Relaxed structures from a DFT study of these cases:
- an O vacancy with added 2 H near the interface of amorphous Al2O3 on amorphous In3GaZn2O8
- an O vacancy near the interface of amorphous Al2O3 on amorphous In3GaZn2O8

They can include metastable forms and reference structures, such as a clean host or a free molecule. Learned potentials proposed many of the starting structures, and made any amorphous part.

A periodic cell (Al52Ga10H2In30O157Zn20), relaxed in r2SCAN:
271
Lattice="11 0 0 0 11 0 0 0 26.1985" pbc="T T T"
O 0.281 10.039 0.179
O 7.568 9.546 0.257
In 8.123 3.532 0.448
O 5.471 7.199 0.584
In 2.524 3.704 0.72
Zn 3.594 0.314 0.764
O 9.249 5.1 1.013
Zn 7.483 0.397 1.138
O 5.94 3.147 1.146
Ga 5.677 5.309 1.082
In 3.395 7.457 1.106
O 1.253 7.718 1.132
In 9.398 9.022 1.092
O 3.81 5.218 1.425
In 0.103 5.957 1.456
O 9.011 2.079 1.641
Zn 10.935 2.283 1.659
O 3.237 9.66 1.723
O 3.254 1.992 1.905
Zn 1.293 9.743 1.959
O 0.939 3.874 2.253
O 5.952 0.128 2.373
O 9.453 7.416 2.398
O 8.852 10.495 2.548
O 0.807 0.711 2.615
O 6.521 5.649 2.734
Zn 8.454 5.684 2.718
In 5.297 2.071 2.815
O 3.908 7.25 3.148
Zn 4.138 5.201 3.442
Ga 2.313 1.467 3.47
Zn 8.86 2.7 3.513
O 0.583 6.441 3.6
O 0.225 9.354 3.623
In 4.271 9.42 3.559
Ga 10.243 10.965 3.702
O 7.151 1.97 3.947
O 9.431 4.474 4.001
Ga 10.216 7.666 4.122
O 3.659 0.395 4.229
O 4.726 3.533 4.202
O 6.152 8.912 4.19
In 7.23 10.694 4.175
In 0.644 4.364 4.334
Zn 2.312 7.092 4.328
O 10.045 1.542 4.592
In 6.445 6.89 4.595
O 2.642 5.255 4.811
O 1.801 2.538 4.872
O 8.567 7.134 5.018
O 2.975 8.708 5.206
Zn 1.197 9.438 5.366
O 8.989 10.196 5.434
In 6.351 2.907 5.635
O 6.874 5.007 5.681
O 10.893 8.042 5.895
Zn 4.381 0.488 6.041
O 6.452 0.486 6.034
In 8.98 4.999 6.073
In 3.201 3.862 6.161
O 0.115 4.803 6.327
O 5.173 6.936 6.276
In 9.133 1.068 6.476
Zn 1.24 1.535 6.5
O 4.573 2.352 6.614
O 8.171 2.988 6.781
O 1.291 10.618 6.831
In 8.945 8.427 6.852
Zn 0.43 6.533 7.101
In 3.915 8.279 7.128
Zn 5.897 5.499 7.328
O 10.675 1.852 7.517
O 4.349 10.329 7.633
O 2.159 2.828 7.699
O 9.401 6.439 7.659
O 1.831 7.757 7.867
O 7.219 8.786 7.977
O 4.217 4.699 8.073
In 6.471 10.796 8.071
Ga 0.966 9.466 8.201
O 8.396 0.599 8.438
In 4.026 2.56 8.698
O 10.212 9.154 8.768
In 7.825 2.809 8.888
O 6.882 4.852 8.935
O 5.973 1.738 8.967
In 0.394 3.022 9.002
Zn 8.688 5.644 9.264
O 4.405 8.055 9.251
O 9.537 3.916 9.74
Zn 2.372 7.544 9.803
O 1.835 9.695 9.829
In 6.605 8.161 9.892
In 3.962 10.156 9.86
O 3.241 1.138 10.036
In 4.897 5.229 10.032
In 9.249 0.132 10.286
Ga 10.214 8.083 10.327
O 6.089 10.197 10.292
O 1.816 3.66 10.364
O 10.832 1.451 10.464
O 8.564 7.221 10.456
Zn 1.446 0.453 10.639
O 0.607 6.936 10.579
O 4.641 3.299 10.754
O 8.001 1.815 10.944
Zn 6.022 1.825 10.974
O 3.267 6.305 11.054
O 6.07 6.5 11.198
Ga 3.012 2.678 11.534
In 1.48 5.282 11.643
O 9.973 9.497 11.59
In 9.411 3.095 11.844
O 3.753 9.497 11.983
Zn 7.908 6.401 12.165
O 2.122 1.214 12.339
In 4.534 7.473 12.315
Zn 5.61 10.354 12.523
O 5.279 1.222 12.648
O 10.843 4.423 12.631
O 8.001 4.543 12.665
O 6.299 8.579 12.708
O 2.778 4.032 12.816
O 10.043 1.512 13.29
Ga 10.009 8.844 13.329
Ga 0.856 1.38 13.601
O 8.747 7.482 13.618
In 2.482 9.455 13.61
O 0.692 8.206 13.802
O 3.416 7.565 14.028
Ga 5.872 1.943 14.193
O 5.578 3.824 14.212
Al 7.35 4.157 14.23
Al 0.158 4.247 14.33
Zn 3.743 4.431 14.328
O 7.662 2.415 14.509
In 7.218 8.652 14.546
O 6.398 10.577 14.635
O 1.251 10.853 14.56
O 0.991 2.778 14.766
O 1.31 5.469 14.819
O 9.433 9.894 14.806
In 9.169 1.099 15.172
Al 0.859 7.117 15.184
O 9.672 4.428 15.307
O 7.314 5.563 15.411
O 3.146 9.452 15.748
O 4.026 5.802 15.841
Al 3.698 7.691 15.839
Al 9.013 5.975 15.941
O 5.661 7.68 15.888
O 5.245 1.587 15.951
O 10.249 7.271 15.961
O 3.01 3.534 16.249
Al 1.819 10.514 16.235
Al 6.183 0.116 16.272
Al 5.735 5.845 16.331
Al 9.766 8.985 16.336
Al 1.279 2.601 16.531
Al 2.295 5.235 16.523
O 2.016 7.123 16.507
O 8.07 8.489 16.635
O 10.435 2.001 16.712
O 7.879 0.384 16.77
O 2.137 1.11 16.856
Al 4.531 2.911 16.917
O 0.306 9.73 16.96
O 0.673 4.271 17.099
Al 9.846 3.645 17.188
O 5.722 4.213 17.204
Al 6.476 8.31 17.404
O 5.513 9.916 17.384
O 8.077 2.939 17.646
O 8.954 5.248 17.591
O 4.031 7.788 17.901
Al 7.319 4.498 17.953
O 6.63 6.398 17.953
Al 7.969 1.316 18.251
O 2.586 5.299 18.346
Al 4.083 9.46 18.296
O 2.59 10.289 18.3
O 4.209 2.107 18.435
Al 2.58 1.171 18.683
Al 0.84 9.649 18.7
O 1.437 2.551 18.768
Al 2.719 6.977 18.776
Al 1.159 4.37 18.985
O 6.48 0.756 19.076
O 10.192 3.494 19.086
O 1.375 8.037 19.214
O 6.761 8.615 19.177
O 10.125 9.092 19.259
O 9.269 0.913 19.371
O 0.114 5.785 19.422
Al 10.858 1.869 19.478
Al 7.257 6.962 19.529
O 0.702 0.215 19.579
H 7.633 4.587 19.618
Al 9.522 5.032 19.77
Al 5.072 1.678 19.935
O 8.902 6.757 19.931
Al 10.679 7.459 19.868
O 4.528 9.471 20.147
Al 6.361 10.198 20.062
Al 9.421 10.364 20.243
O 3.334 1.028 20.384
O 3.546 6.765 20.448
O 1.829 4.308 20.84
O 6.187 6.227 20.852
O 5.946 2.92 20.956
O 7.861 10.125 20.998
O 0.368 1.96 21.242
O 5.554 0.431 21.286
Al 4.613 7.969 21.259
Al 3.717 10.651 21.439
Al 0.84 0.246 21.485
O 9.725 4.685 21.523
O 2.024 9.911 21.514
Al 5.904 4.547 21.638
Al 2.861 5.552 21.556
H 6.484 6.823 21.608
O 0.015 7.515 21.603
O 10.298 10.449 21.743
O 6.162 8.415 22.031
Al 1.296 3.147 22.066
O 4.22 4.592 22.238
Al 6.485 1.643 22.364
Al 1.579 8.24 22.378
Al 10.991 5.817 22.452
O 3.495 8.305 22.587
Al 7.412 9.517 22.608
O 8.122 2.324 22.702
O 1.781 6.361 22.672
O 7.094 4.896 22.927
O 2.652 2.455 23.038
Al 8.79 4.21 22.974
O 3.926 10.971 23.233
O 0.523 4.115 23.292
O 6.833 0.025 23.439
O 0.942 0.456 23.402
O 8.86 8.915 23.438
Al 10.312 10.021 23.436
O 5.511 2.478 23.635
Al 4.015 3.422 23.593
O 9.639 5.927 23.65
O 0.642 8.851 23.837
Al 2.576 0.869 23.882
O 4.902 6.401 24.005
Al 4.059 7.88 24.211
Al 8.613 1.683 24.299
Al 6.459 5.825 24.351
Al 9.126 7.407 24.401
Al 5.316 10.786 24.366
O 9.759 0.356 24.559
O 9.31 3.422 24.588
O 5.285 9.085 24.809
O 7.447 7.19 24.885
Al 0.052 3.831 24.978
O 3.942 3.393 25.342
O 2.711 8.007 25.307
Al 0.466 0.579 25.367
O 2.271 0.578 25.546
O 7.396 1.817 25.579
Al 5.601 2.513 25.617
Al 0.931 8.392 25.611
O 5.031 0.797 25.744
O 6.534 4.685 25.658
O 10.194 7.735 25.738
O 0.354 2.296 25.865
Al 6.477 8.318 25.901
O 1.012 4.929 25.954

A periodic cell (Al52Ga10H2In30O157Zn20, charge +1, net moment 1 μB), relaxed in r2SCAN:
271
Lattice="11 0 0 0 11 0 0 0 26.1985" pbc="T T T"
O 0.299 10.052 0.212
O 7.527 9.489 0.25
In 8.203 3.529 0.444
O 5.505 7.162 0.598
In 2.53 3.747 0.695
Zn 3.582 0.338 0.779
Zn 6.943 0.254 0.829
O 9.201 5.189 1.021
Ga 5.709 5.283 1.076
In 3.438 7.458 1.108
In 9.38 9.095 1.085
O 5.968 3.185 1.173
O 1.292 7.727 1.15
O 3.836 5.221 1.438
In 0.071 6.021 1.43
Zn 0.025 2.401 1.64
O 9.157 2.226 1.716
O 3.256 9.67 1.739
O 3.275 2.026 1.923
Zn 1.32 9.707 1.964
O 1.006 3.972 2.273
O 5.843 0.111 2.432
O 9.447 7.487 2.414
O 0.848 0.777 2.569
O 8.846 10.509 2.58
Zn 8.452 5.729 2.743
In 5.315 2.112 2.818
O 6.515 5.652 2.764
O 3.917 7.266 3.166
Zn 4.125 5.2 3.444
Ga 10.313 0.074 3.532
Ga 2.325 1.52 3.483
Zn 8.863 2.72 3.549
O 0.567 6.502 3.619
O 0.244 9.429 3.644
In 4.276 9.448 3.573
O 7.152 1.963 3.95
O 9.436 4.498 4.024
Ga 10.197 7.729 4.131
O 4.709 3.532 4.22
O 6.149 8.919 4.21
In 7.262 10.694 4.158
O 3.556 0.369 4.278
In 0.644 4.429 4.331
Zn 2.304 7.12 4.309
O 10.04 1.499 4.613
In 6.424 6.891 4.598
O 2.648 5.286 4.837
O 1.766 2.571 4.888
O 8.548 7.126 5.02
O 2.951 8.713 5.235
Zn 1.184 9.484 5.389
In 6.321 2.874 5.644
O 8.858 10.156 5.573
O 6.859 4.991 5.692
O 10.857 8.087 5.912
O 6.353 0.478 5.996
Zn 4.319 0.486 6.054
In 8.964 4.988 6.078
In 3.154 3.879 6.192
O 0.11 4.833 6.323
O 5.156 6.92 6.284
In 9.164 1.035 6.486
Zn 1.185 1.581 6.529
O 4.521 2.361 6.616
O 8.142 2.945 6.76
In 8.892 8.407 6.86
O 1.202 10.65 6.874
Zn 0.398 6.558 7.081
In 3.888 8.248 7.138
Zn 5.871 5.47 7.33
O 10.625 1.959 7.536
O 4.306 10.292 7.625
O 2.129 2.836 7.736
O 9.371 6.426 7.67
O 1.793 7.75 7.886
O 7.174 8.73 7.997
In 6.44 10.748 8.013
O 4.181 4.705 8.079
Ga 0.943 9.463 8.226
O 8.367 0.541 8.398
In 4.005 2.536 8.7
O 10.186 9.151 8.804
O 5.959 1.701 8.918
In 7.796 2.765 8.863
O 6.842 4.813 8.926
In 0.389 3.02 9.097
Zn 8.649 5.592 9.264
O 4.38 8.02 9.253
O 9.459 3.849 9.727
Zn 2.293 7.494 9.832
In 6.571 8.147 9.919
O 1.82 9.648 9.852
In 3.955 10.107 9.869
O 3.253 1.079 10.005
In 4.829 5.194 10.052
In 9.281 0.065 10.184
O 6.079 10.192 10.221
Ga 10.171 8.04 10.345
O 10.85 1.358 10.416
O 1.826 3.726 10.406
O 8.516 7.191 10.428
O 0.544 6.895 10.638
Zn 1.488 0.43 10.664
O 4.641 3.24 10.72
Zn 5.973 1.645 10.918
O 7.971 1.672 10.895
O 3.216 6.295 11.069
O 6.032 6.471 11.167
O 9.869 9.501 11.532
Ga 3.006 2.724 11.553
In 9.277 2.943 11.862
In 1.44 5.296 11.857
O 3.758 9.509 11.999
Zn 7.892 6.376 12.156
O 2.122 1.26 12.325
In 4.507 7.457 12.303
O 10.837 4.042 12.49
O 5.319 1.204 12.669
O 8.009 4.534 12.672
O 6.281 8.545 12.683
Zn 5.565 10.323 12.708
O 2.905 4.054 12.837
O 10.043 1.4 13.315
Ga 9.959 8.933 13.301
O 8.739 7.529 13.529
Ga 0.863 1.418 13.609
In 2.493 9.473 13.638
O 0.663 8.363 13.733
O 3.425 7.537 14.014
O 0.987 5.64 14.083
Ga 5.902 1.985 14.194
O 5.648 3.843 14.24
Al 0.024 4.205 14.215
Al 7.437 4.17 14.283
Zn 3.816 4.433 14.377
O 7.707 2.398 14.484
In 7.186 8.549 14.564
O 1.329 10.926 14.583
O 1.003 2.85 14.746
O 6.372 10.477 14.653
O 9.417 9.9 14.817
Al 0.803 7.093 14.964
In 9.178 1.067 15.214
O 9.6 4.415 15.271
O 7.33 5.618 15.408
O 3.11 9.391 15.731
Al 3.667 7.641 15.847
O 5.265 1.561 15.933
O 4.072 5.773 15.887
O 10.255 7.256 15.871
O 5.669 7.665 15.94
Al 9.019 5.981 15.982
Al 6.169 0.064 16.28
O 3.056 3.531 16.272
O 1.959 6.914 16.259
Al 9.797 8.956 16.311
Al 1.853 10.518 16.267
Al 5.779 5.852 16.389
Al 1.296 2.622 16.506
O 8.112 8.435 16.626
O 10.46 2.026 16.697
Al 2.414 5.204 16.68
O 7.854 0.382 16.785
O 2.145 1.132 16.864
Al 4.574 2.868 16.944
O 0.312 9.724 16.94
O 0.723 4.319 17.028
Al 9.84 3.63 17.216
O 5.762 4.187 17.212
O 5.513 9.856 17.384
Al 6.55 8.299 17.457
O 8.961 5.223 17.602
O 8.085 2.918 17.72
O 3.901 7.752 17.878
Al 7.326 4.488 18.028
O 6.651 6.386 18.007
O 2.602 10.263 18.237
Al 7.932 1.275 18.303
Al 4.099 9.415 18.337
O 2.593 5.308 18.442
O 4.23 2.071 18.457
Al 2.585 1.146 18.698
Al 0.842 9.634 18.676
O 1.464 2.57 18.774
Al 2.723 6.975 18.942
Al 1.137 4.368 19.034
O 6.478 0.682 19.15
O 10.243 3.513 19.087
O 1.347 8.025 19.187
O 6.818 8.615 19.217
O 9.316 0.916 19.345
O 10.129 9.096 19.258
O 0.101 5.795 19.42
O 0.759 0.214 19.548
Al 10.888 1.865 19.47
H 4.664 4.609 19.546
H 7.639 4.579 19.694
Al 7.191 6.949 19.682
Al 9.525 5.039 19.813
Al 10.658 7.462 19.886
Al 5.083 1.616 19.973
O 8.879 6.74 19.975
O 4.527 9.398 20.137
Al 9.454 10.382 20.241
Al 6.356 10.078 20.26
O 3.347 0.932 20.394
O 3.45 6.77 20.552
O 5.976 6.332 20.836
O 1.799 4.318 20.885
O 5.919 2.922 20.996
O 7.941 10.241 21.053
O 0.397 1.928 21.236
Al 4.806 7.778 21.314
Al 0.901 0.217 21.446
O 5.554 0.426 21.367
Al 5.86 4.66 21.534
O 9.755 4.657 21.548
O 2.043 9.863 21.538
Al 3.76 10.525 21.463
Al 2.841 5.532 21.645
O 0.066 7.476 21.608
O 10.368 10.42 21.726
O 6.164 8.762 21.946
Al 1.3 3.116 22.081
O 4.213 4.592 22.303
Al 6.486 1.697 22.352
Al 1.634 8.201 22.389
Al 0.013 5.795 22.483
O 3.574 8.287 22.572
Al 7.509 9.61 22.649
O 8.136 2.329 22.711
O 1.789 6.345 22.782
O 7.093 4.868 22.86
O 2.665 2.415 23.037
Al 8.772 4.16 22.959
O 0.544 4.082 23.308
O 3.941 10.935 23.276
O 0.944 0.421 23.422
Al 10.399 10.04 23.433
O 6.939 0.101 23.538
O 8.923 8.937 23.478
Al 4.028 3.38 23.592
O 5.516 2.426 23.695
O 9.68 5.908 23.689
Al 2.58 0.831 23.873
O 0.685 8.828 23.856
O 4.966 6.46 24.013
Al 4.083 7.915 24.208
Al 8.564 1.605 24.295
Al 6.498 5.786 24.283
Al 9.174 7.404 24.409
Al 5.355 10.808 24.36
O 9.785 0.352 24.584
O 9.303 3.394 24.609
O 5.318 9.105 24.822
O 7.492 7.139 24.869
Al 0.043 3.839 24.971
O 2.752 8.027 25.335
Al 0.482 0.595 25.389
O 3.944 3.376 25.353
O 2.301 0.574 25.551
O 7.419 1.808 25.649
Al 5.642 2.588 25.617
O 6.524 4.618 25.603
Al 0.959 8.398 25.619
O 5.145 0.771 25.836
O 10.21 7.75 25.783
Al 6.485 8.238 25.847
O 0.424 2.323 25.865
O 0.98 4.952 25.965

A periodic cell (Al52Ga10H2In30O157Zn20, charge +2), relaxed in r2SCAN:
271
Lattice="11 0 0 0 11 0 0 0 26.1985" pbc="T T T"
O 0.284 10.044 0.221
O 7.508 9.48 0.297
In 8.198 3.528 0.424
O 5.403 7.106 0.381
In 2.505 3.743 0.687
Zn 3.564 0.347 0.758
Zn 6.918 0.264 0.816
O 9.148 5.211 0.991
Ga 5.675 5.274 1.039
In 3.402 7.448 1.118
O 1.274 7.721 1.142
In 9.38 9.098 1.103
O 5.981 3.222 1.158
O 3.812 5.214 1.438
In 0.044 6.013 1.421
Zn 0.021 2.383 1.641
O 9.151 2.232 1.703
O 3.253 9.673 1.725
O 3.28 2.033 1.91
Zn 1.317 9.716 1.962
O 0.98 3.977 2.262
O 5.847 0.129 2.431
O 9.455 7.475 2.417
O 0.856 0.777 2.581
O 8.861 10.513 2.598
O 6.487 5.729 2.708
Zn 8.429 5.731 2.734
In 5.324 2.13 2.811
O 3.942 7.282 3.15
Zn 4.148 5.215 3.438
Ga 2.342 1.523 3.477
Zn 8.88 2.731 3.54
Ga 10.323 0.071 3.564
O 0.588 6.509 3.615
O 0.256 9.426 3.645
In 4.291 9.475 3.554
O 7.162 1.98 3.943
O 9.436 4.519 4.011
Ga 10.213 7.727 4.132
O 4.729 3.548 4.218
O 6.159 8.947 4.206
In 7.281 10.713 4.16
O 3.595 0.397 4.277
In 0.657 4.443 4.327
Zn 2.327 7.131 4.307
O 10.041 1.514 4.621
In 6.438 6.922 4.597
O 2.67 5.298 4.833
O 1.786 2.585 4.874
O 8.558 7.146 5.027
O 2.985 8.728 5.221
Zn 1.208 9.477 5.384
In 6.356 2.889 5.647
O 8.888 10.17 5.576
O 6.873 5.007 5.674
O 10.876 8.092 5.91
O 6.417 0.509 6.023
Zn 4.367 0.502 6.054
In 8.979 5.017 6.07
In 3.19 3.876 6.168
O 0.121 4.843 6.322
O 5.196 6.954 6.298
In 9.15 1.048 6.497
Zn 1.213 1.577 6.498
O 4.561 2.373 6.624
O 8.168 2.978 6.788
In 8.917 8.43 6.872
O 1.262 10.655 6.857
Zn 0.427 6.572 7.079
In 3.92 8.288 7.133
Zn 5.899 5.484 7.321
O 10.655 1.921 7.521
O 4.348 10.331 7.638
O 2.159 2.84 7.714
O 9.395 6.447 7.669
O 1.827 7.78 7.87
O 7.208 8.77 8.026
O 4.219 4.711 8.081
In 6.474 10.787 8.051
Ga 0.966 9.488 8.217
O 8.4 0.581 8.454
In 4.03 2.554 8.705
O 10.215 9.176 8.803
In 7.838 2.798 8.898
O 6.886 4.839 8.929
O 5.989 1.737 8.957
In 0.407 3.01 9.044
Zn 8.688 5.631 9.268
O 4.402 8.061 9.256
O 9.53 3.9 9.762
Zn 2.359 7.546 9.809
O 1.844 9.688 9.843
In 6.597 8.175 9.94
In 3.978 10.146 9.882
O 3.267 1.121 10.038
In 4.892 5.209 10.039
In 9.289 0.122 10.266
Ga 10.206 8.076 10.341
O 6.099 10.215 10.267
O 1.823 3.67 10.391
O 8.554 7.218 10.45
O 10.87 1.412 10.454
O 0.594 6.931 10.59
Zn 1.494 0.447 10.683
O 4.655 3.277 10.746
O 8.025 1.773 10.945
Zn 6.027 1.732 10.958
O 3.256 6.3 11.039
O 6.063 6.49 11.175
Ga 3.034 2.699 11.562
O 9.929 9.511 11.573
In 1.478 5.285 11.689
In 9.396 3.065 11.887
O 3.749 9.488 12
Zn 7.916 6.383 12.165
In 4.522 7.452 12.317
O 2.138 1.251 12.358
O 10.845 4.383 12.642
O 5.295 1.22 12.658
O 8.009 4.537 12.683
O 6.28 8.556 12.693
Zn 5.567 10.338 12.667
O 2.826 4.065 12.827
O 10.08 1.517 13.324
Ga 9.989 8.872 13.332
O 8.731 7.512 13.564
In 2.479 9.406 13.634
Ga 0.897 1.377 13.659
O 0.671 8.188 13.754
O 3.414 7.492 14.026
Ga 5.892 1.955 14.201
O 5.611 3.825 14.231
Al 7.39 4.154 14.27
Zn 3.802 4.47 14.329
Al 0.127 4.21 14.354
O 7.689 2.4 14.503
In 7.185 8.578 14.566
O 6.404 10.526 14.616
O 1.284 10.834 14.575
O 1.013 2.78 14.818
O 1.283 5.449 14.777
O 9.445 9.896 14.814
Al 0.84 7.104 15.148
In 9.187 1.086 15.211
O 9.652 4.407 15.347
O 7.32 5.549 15.449
O 3.162 9.406 15.7
O 5.255 1.551 15.94
O 4.026 5.77 15.874
O 10.241 7.243 15.929
O 5.666 7.63 15.921
Al 3.697 7.657 15.871
Al 9.003 5.962 16.02
Al 6.191 0.067 16.261
O 3.013 3.54 16.332
Al 9.774 8.96 16.331
Al 1.869 10.48 16.273
Al 2.253 5.234 16.441
Al 5.742 5.821 16.39
O 1.997 7.077 16.469
Al 1.302 2.597 16.6
O 8.088 8.426 16.612
O 7.874 0.376 16.77
O 10.455 2.01 16.752
O 2.157 1.096 16.86
Al 4.53 2.835 16.942
O 0.319 9.682 16.937
O 0.705 4.32 17.139
Al 9.808 3.62 17.222
O 5.684 4.181 17.272
O 5.538 9.844 17.325
Al 6.525 8.27 17.456
O 8.947 5.214 17.649
O 8.058 2.911 17.707
O 4.011 7.756 17.933
Al 7.294 4.476 18.035
O 6.632 6.356 18.011
O 2.592 10.211 18.197
Al 7.908 1.264 18.296
Al 4.142 9.455 18.318
O 2.654 5.304 18.432
O 4.186 2.074 18.48
H 3.467 4.808 18.614
Al 2.554 1.094 18.72
O 1.443 2.539 18.739
Al 0.857 9.591 18.672
Al 1.034 4.309 19.034
Al 2.82 7.056 19.017
O 6.454 0.678 19.127
O 10.221 3.49 19.11
O 6.811 8.592 19.204
O 10.141 9.063 19.245
O 9.295 0.872 19.324
O 1.383 8.002 19.262
Al 10.852 1.819 19.43
O 0.1 5.78 19.427
O 0.772 0.197 19.505
H 7.642 4.54 19.695
Al 7.166 6.935 19.69
Al 9.487 5.034 19.802
Al 10.647 7.441 19.904
Al 5.055 1.571 19.975
O 8.864 6.736 19.979
O 4.527 9.563 20.045
Al 9.417 10.337 20.219
Al 6.305 10.033 20.253
O 3.302 0.934 20.426
O 3.541 6.674 20.612
O 1.813 4.256 20.842
O 6.029 6.203 20.86
O 5.901 2.905 20.968
O 7.908 10.212 21.032
O 0.36 1.902 21.199
Al 0.878 0.198 21.408
O 5.562 0.426 21.377
Al 3.737 10.459 21.433
O 9.745 4.657 21.544
O 2.001 9.841 21.51
Al 5.894 4.574 21.583
O 0.035 7.463 21.627
Al 2.815 5.463 21.657
O 10.343 10.4 21.696
Al 4.926 7.448 21.754
O 6.153 8.731 21.926
Al 1.268 3.074 22.056
Al 6.492 1.673 22.322
O 4.21 4.541 22.33
Al 1.614 8.195 22.38
Al 10.986 5.788 22.486
O 3.519 8.337 22.579
Al 7.5 9.596 22.633
O 8.133 2.315 22.696
O 1.774 6.317 22.761
O 7.107 4.824 22.887
O 2.62 2.365 23.02
Al 8.785 4.131 22.963
O 0.533 4.059 23.285
O 3.928 10.911 23.259
O 0.9 0.393 23.398
Al 10.392 10.037 23.412
O 6.961 0.094 23.54
O 5.103 6.693 23.549
O 8.914 8.927 23.467
Al 3.995 3.291 23.574
O 5.499 2.37 23.675
O 9.669 5.893 23.703
Al 2.541 0.77 23.839
O 0.672 8.814 23.857
Al 6.485 5.827 24.224
Al 4.068 8.009 24.215
Al 8.535 1.57 24.28
Al 5.35 10.863 24.337
Al 9.168 7.402 24.405
O 9.767 0.334 24.588
O 9.303 3.369 24.607
O 5.317 9.153 24.824
O 7.474 7.151 24.857
Al 0.042 3.817 24.957
O 3.916 3.366 25.33
O 2.742 7.979 25.328
Al 0.461 0.579 25.389
O 2.282 0.525 25.522
O 6.399 4.638 25.52
O 7.4 1.822 25.637
Al 5.63 2.615 25.6
Al 0.937 8.387 25.617
O 5.136 0.793 25.836
O 10.19 7.748 25.788
Al 6.481 8.262 25.836
O 0.437 2.31 25.863
O 0.958 4.946 25.951
